Relaxed structures: Fm-3m SrF2(111) on P-3m1 La2O3(0001)

7 cells of SrF2(111) on 7 of La2O3(0001), with [3-2-1] along [5-4-10]; the film is strained by −3.9% and −3.9% in the plane and +3.8% along its normal. The learned potential PET-MAD placed the film on the substrate, for up to three pairs of terminations. DFT then relaxed up to 6 Å on each side of the interface, with the rest of the substrate held and the rest of the film rigid, and the same atoms of each slab alone.

The interface (84 F, 42 La, 63 O and 42 Sr atoms), relaxed in r2SCAN+rVV10:
231
Lattice="-1.9621 10.1951 0 -7.8482 -6.7967 0 0 0 51.2" pbc="T T F"
O -7.849 -4.535 6.832
O -5.888 -1.136 6.832
O -1.963 -1.136 6.832
O -7.849 2.262 6.832
O -3.925 2.262 6.832
O -5.887 5.66 6.832
O -1.963 5.66 6.832
La -7.851 -2.271 7.46
La -3.927 -2.271 7.46
La -5.889 1.127 7.46
La -1.965 1.127 7.46
La -7.851 4.525 7.46
La -3.927 4.525 7.46
La -1.965 7.924 7.46
O -7.846 -6.79 8.995
O -5.883 -3.392 8.995
O -7.846 0.007 8.995
O -3.921 0.007 8.995
O -5.883 3.405 8.995
O -1.959 3.405 8.995
O -3.921 6.803 8.995
La -7.851 -4.533 10.489
La -5.889 -1.135 10.489
La -1.965 -1.135 10.489
La -7.851 2.263 10.489
La -3.927 2.263 10.489
La -5.889 5.662 10.489
La -1.965 5.662 10.489
O -7.846 -2.265 11.162
O -3.922 -2.265 11.162
O -5.884 1.134 11.162
O -1.96 1.134 11.162
O -7.846 4.532 11.162
O -3.922 4.532 11.162
O -1.96 7.93 11.162
O -7.848 -4.531 12.928
O -5.886 -1.133 12.928
O -1.962 -1.133 12.928
O -7.848 2.266 12.928
O -3.924 2.266 12.928
O -5.886 5.664 12.928
O -1.962 5.664 12.928
La -7.848 -2.266 13.587
La -3.924 -2.266 13.587
La -5.886 1.133 13.587
La -1.962 1.133 13.587
La -7.848 4.531 13.587
La -3.924 4.531 13.587
La -1.962 7.929 13.587
O -5.886 -3.398 15.077
O -7.848 0 15.077
O -3.924 0 15.077
O 0 0 15.077
O -5.886 3.398 15.077
O -1.962 3.398 15.077
O -3.924 6.797 15.077
La -7.848 -4.531 16.568
La -5.886 -1.133 16.568
La -1.962 -1.133 16.568
La -7.848 2.266 16.568
La -3.924 2.266 16.568
La -5.886 5.664 16.568
La -1.962 5.664 16.568
O -7.848 -2.266 17.226
O -3.924 -2.266 17.226
O -5.886 1.133 17.226
O -1.962 1.133 17.226
O -7.848 4.531 17.226
O -3.924 4.531 17.226
O -1.962 7.929 17.226
O -3.904 2.278 18.931
O -7.827 -4.513 19.029
O -1.983 -1.192 19.016
O -5.819 -1.139 18.98
O -1.926 5.701 18.993
O -5.964 5.661 19.139
O -7.892 2.257 19.163
La -1.991 1.119 19.625
La -3.908 4.524 19.648
La -7.809 -2.22 19.659
La -3.932 -2.249 19.743
La -5.811 1.13 19.671
La -7.908 4.508 19.737
La -2.031 7.897 19.735
O -3.835 0.139 21.149
O -3.835 6.505 21.096
O -0.413 0.167 21.154
O -5.598 3.198 21.17
O -6.122 -3.181 21.274
O -7.542 -0.088 21.274
O -1.873 3.567 21.29
La -7.838 -4.529 22.55
O -7.847 4.334 22.459
La -7.662 2.024 22.649
La -5.848 5.599 22.554
La -1.872 -0.931 22.714
La -3.906 2.287 22.716
La -2.058 5.628 22.713
La -5.869 -1.204 22.789
O -1.911 7.943 22.777
O -3.774 -2.316 22.873
O -5.696 1.019 23.542
O -1.936 1.342 23.482
O -4.009 4.543 23.496
O -7.906 -1.932 23.974
F -7.294 -4.76 24.853
F -6.619 5.221 24.98
F -0.863 -0.388 25.182
F -7.79 1.353 25.179
F -3.208 6.542 25.224
F -4.615 -1.373 25.307
F -3.895 2.423 25.324
Sr -1.651 1.951 25.957
Sr -4.55 4.608 26.029
Sr -8.874 -0.617 26.135
Sr -5.43 0.793 26.071
Sr -5.927 -3.208 26.184
Sr -8.484 3.35 26.241
Sr -2.335 -1.809 26.351
F -2.233 4.208 26.843
F -6.198 2.964 26.981
F -6.74 -1.074 27.062
F -3.114 0.352 27.053
F -5.649 6.597 27.124
F -1.944 8.22 27.187
F -7.365 -4.861 27.293
F -5.867 -3.146 28.731
F -8.958 -0.738 28.694
F -5.352 0.748 28.669
F -1.722 2.15 28.725
F -8.384 3.178 28.734
F -4.663 4.584 28.658
F -2.258 -1.73 28.77
Sr -6.712 -1.054 29.625
Sr -3.097 0.404 29.617
Sr -6.139 2.844 29.592
Sr -2.479 4.261 29.592
Sr -5.599 6.67 29.647
Sr -7.303 -4.932 29.685
Sr -1.941 8.166 29.652
F -8.117 -2.842 30.538
F -4.473 -1.386 30.538
F -0.83 0.071 30.538
F -7.557 1.042 30.538
F -3.913 2.498 30.538
F -6.996 4.926 30.538
F -3.352 6.382 30.538
F -7.275 -4.945 32.184
F -6.715 -1.061 32.184
F -3.071 0.396 32.184
F -6.154 2.823 32.184
F -2.51 4.279 32.184
F -5.594 6.707 32.184
F -1.95 8.163 32.184
Sr -8.116 -2.841 33.092
Sr -4.472 -1.385 33.092
Sr -0.829 0.072 33.092
Sr -7.556 1.043 33.092
Sr -3.912 2.499 33.092
Sr -6.995 4.927 33.092
Sr -3.351 6.383 33.092
F -5.875 -3.166 33.999
F -2.231 -1.709 33.999
F -8.958 -0.738 33.999
F -5.314 0.718 33.999
F -1.67 2.175 33.999
F -8.398 3.145 33.999
F -4.754 4.602 33.999
F -8.116 -2.841 35.645
F -4.473 -1.385 35.645
F -0.829 0.072 35.645
F -7.556 1.043 35.645
F -3.912 2.499 35.645
F -6.995 4.927 35.645
F -3.351 6.383 35.645
Sr -5.874 -3.165 36.553
Sr -2.23 -1.708 36.553
Sr -8.957 -0.737 36.553
Sr -5.313 0.719 36.553
Sr -1.669 2.176 36.553
Sr -8.396 3.147 36.553
Sr -4.753 4.603 36.553
F -7.276 -4.946 37.46
F -6.716 -1.062 37.46
F -3.072 0.394 37.46
F -6.155 2.822 37.46
F -2.511 4.278 37.46
F -5.595 6.706 37.46
F -1.951 8.162 37.46
F -5.874 -3.165 39.106
F -2.23 -1.708 39.106
F -8.957 -0.737 39.106
F -5.313 0.719 39.106
F -1.669 2.176 39.106
F -8.397 3.147 39.106
F -4.753 4.603 39.106
Sr -7.276 -4.945 40.017
Sr -6.716 -1.061 40.017
Sr -3.072 0.396 40.017
Sr -6.155 2.823 40.017
Sr -2.511 4.279 40.017
Sr -5.595 6.707 40.017
Sr -1.951 8.163 40.017
F -8.116 -2.841 40.928
F -4.472 -1.385 40.928
F -0.829 0.072 40.928
F -7.556 1.043 40.928
F -3.912 2.499 40.928
F -6.995 4.926 40.928
F -3.351 6.383 40.928
F -7.273 -4.947 42.542
F -6.713 -1.063 42.542
F -3.069 0.393 42.542
F -6.152 2.821 42.542
F -2.508 4.277 42.542
F -5.591 6.705 42.542
F -1.948 8.161 42.542
Sr -8.115 -2.844 43.461
Sr -4.472 -1.387 43.461
Sr -0.828 0.069 43.461
Sr -7.555 1.04 43.461
Sr -3.911 2.497 43.461
Sr -6.994 4.924 43.461
Sr -3.35 6.38 43.461
F -5.872 -3.167 44.373
F -2.228 -1.71 44.373
F -8.955 -0.739 44.373
F -5.312 0.717 44.373
F -1.668 2.174 44.373
F -8.395 3.145 44.373
F -4.751 4.601 44.373

The strained slab of Fm-3m SrF2(111) alone (84 F and 42 Sr atoms), relaxed in r2SCAN+rVV10:
126
Lattice="-1.9621 10.1951 0 -7.8482 -6.7967 0 0 0 33.6" pbc="T T F"
F -8.102 -2.866 7.249
F -3.898 2.473 7.249
F -6.98 4.899 7.25
F -4.46 -1.41 7.253
F -0.815 0.045 7.251
F -7.542 1.017 7.252
F -3.338 6.358 7.252
Sr -5.861 -3.19 8.162
Sr -2.218 -1.734 8.164
Sr -8.946 -0.763 8.163
Sr -5.302 0.693 8.164
Sr -1.657 2.15 8.16
Sr -8.383 3.12 8.162
Sr -4.741 4.576 8.163
F -7.262 -4.972 9.081
F -6.703 -1.087 9.083
F -3.058 0.369 9.08
F -6.141 2.795 9.084
F -2.497 4.251 9.082
F -5.583 6.681 9.082
F -1.937 8.137 9.081
F -5.862 -3.19 10.695
F -2.218 -1.735 10.693
F -8.946 -0.764 10.694
F -5.301 0.693 10.692
F -1.656 2.151 10.694
F -8.385 3.122 10.694
F -4.74 4.577 10.693
Sr -7.265 -4.97 11.605
Sr -6.704 -1.087 11.605
Sr -3.06 0.37 11.605
Sr -6.144 2.797 11.606
Sr -2.5 4.253 11.605
Sr -5.584 6.681 11.606
Sr -1.94 8.138 11.605
F -8.106 -2.866 12.516
F -4.462 -1.41 12.516
F -0.818 0.046 12.516
F -7.545 1.017 12.516
F -3.901 2.474 12.516
F -6.985 4.901 12.516
F -3.341 6.358 12.516
F -7.264 -4.969 14.162
F -6.703 -1.085 14.162
F -3.059 0.371 14.162
F -6.143 2.799 14.162
F -2.499 4.255 14.162
F -5.582 6.682 14.162
F -1.938 8.139 14.162
Sr -8.105 -2.865 15.069
Sr -4.461 -1.409 15.069
Sr -0.817 0.047 15.069
Sr -7.544 1.018 15.069
Sr -3.9 2.475 15.069
Sr -6.983 4.902 15.069
Sr -3.34 6.359 15.069
F -5.863 -3.19 15.977
F -2.22 -1.734 15.977
F -8.947 -0.763 15.977
F -5.303 0.694 15.977
F -1.659 2.15 15.977
F -8.386 3.121 15.977
F -4.742 4.578 15.977
F -8.105 -2.865 17.623
F -4.461 -1.409 17.623
F -0.817 0.048 17.623
F -7.544 1.018 17.623
F -3.9 2.475 17.623
F -6.984 4.902 17.623
F -3.34 6.359 17.623
Sr -5.862 -3.189 18.53
Sr -2.219 -1.733 18.53
Sr -8.946 -0.762 18.53
Sr -5.302 0.695 18.53
Sr -1.658 2.151 18.53
Sr -8.385 3.122 18.53
Sr -4.741 4.579 18.53
F -7.265 -4.97 19.438
F -6.704 -1.086 19.438
F -3.06 0.37 19.438
F -6.144 2.798 19.438
F -2.5 4.254 19.438
F -5.583 6.681 19.438
F -1.939 8.138 19.438
F -5.862 -3.189 21.084
F -2.219 -1.733 21.084
F -8.946 -0.762 21.084
F -5.302 0.695 21.084
F -1.658 2.151 21.084
F -8.385 3.122 21.084
F -4.741 4.579 21.084
Sr -7.265 -4.969 21.994
Sr -6.704 -1.085 21.994
Sr -3.06 0.371 21.994
Sr -6.144 2.799 21.994
Sr -2.5 4.255 21.994
Sr -5.583 6.683 21.994
Sr -1.939 8.139 21.994
F -8.105 -2.866 22.906
F -4.461 -1.409 22.906
F -0.817 0.047 22.906
F -7.544 1.018 22.906
F -3.9 2.475 22.906
F -6.983 4.902 22.906
F -3.34 6.359 22.906
F -7.262 -4.971 24.52
F -6.701 -1.087 24.52
F -3.057 0.369 24.52
F -6.14 2.796 24.52
F -2.497 4.253 24.52
F -5.58 6.68 24.52
F -1.936 8.137 24.52
Sr -8.104 -2.868 25.438
Sr -4.46 -1.412 25.438
Sr -0.816 0.045 25.438
Sr -7.543 1.016 25.438
Sr -3.899 2.472 25.438
Sr -6.983 4.9 25.438
Sr -3.339 6.356 25.438
F -5.861 -3.191 26.351
F -2.217 -1.734 26.351
F -8.944 -0.764 26.351
F -5.3 0.693 26.351
F -1.656 2.149 26.351
F -8.383 3.12 26.351
F -4.74 4.577 26.351
